Relaxed crystal structures

KAg2VS4 (I-42m), relaxed in r2SCAN:
{"group": "I-42m", "cell": {"a": 6.636, "c": 8.519}, "sites": [["K", "2a", 0, 0, 0], ["V", "2b", 0, 0, 0.5], ["Ag", "4d", 0, 0.5, 0.25], ["S", "8i", 0.1885, 0.1885, 0.3539]]}

Rb2AgVS4 (Fddd), relaxed in r2SCAN:
{"group": "Fddd", "origin": 1, "cell": {"a": 5.752, "b": 13.436, "c": 23.679}, "sites": [["V", "8a", 0, 0, 0], ["Ag", "8b", 0, 0, 0.5], ["Rb", "16g", 0, 0, 0.3225], ["S", "32h", 0.2061, 0.0969, 0.054]]}

RbAg2BS3 (Pmmn), relaxed in r2SCAN:
{"group": "Pmmn", "origin": 2, "cell": {"a": 4.304, "b": 10.232, "c": 7.342}, "sites": [["Rb", "2a", 0.25, 0.25, 0.0658], ["Ag", "4e", 0.25, 0.5029, 0.647], ["B", "2b", 0.25, 0.75, 0.3488], ["S", "2b", 0.25, 0.75, 0.5941], ["S", "4e", 0.25, 0.5946, 0.223]]}

CsAg2BS3 (Pmmn), relaxed in r2SCAN:
{"group": "Pmmn", "origin": 2, "cell": {"a": 4.321, "b": 10.199, "c": 7.808}, "sites": [["Cs", "2a", 0.25, 0.25, 0.064], ["Ag", "4e", 0.25, 0.5019, 0.6364], ["B", "2b", 0.25, 0.75, 0.3562], ["S", "2b", 0.25, 0.75, 0.5867], ["S", "4e", 0.25, 0.5934, 0.2392]]}

TlAg2BS3 (Pmmn), relaxed in r2SCAN:
{"group": "Pmmn", "origin": 2, "cell": {"a": 4.163, "b": 10.336, "c": 7.124}, "sites": [["Tl", "2a", 0.25, 0.25, 0.0708], ["Ag", "4e", 0.25, 0.5114, 0.66], ["B", "2b", 0.25, 0.75, 0.3317], ["S", "2b", 0.25, 0.75, 0.5845], ["S", "4e", 0.25, 0.5971, 0.2016]]}
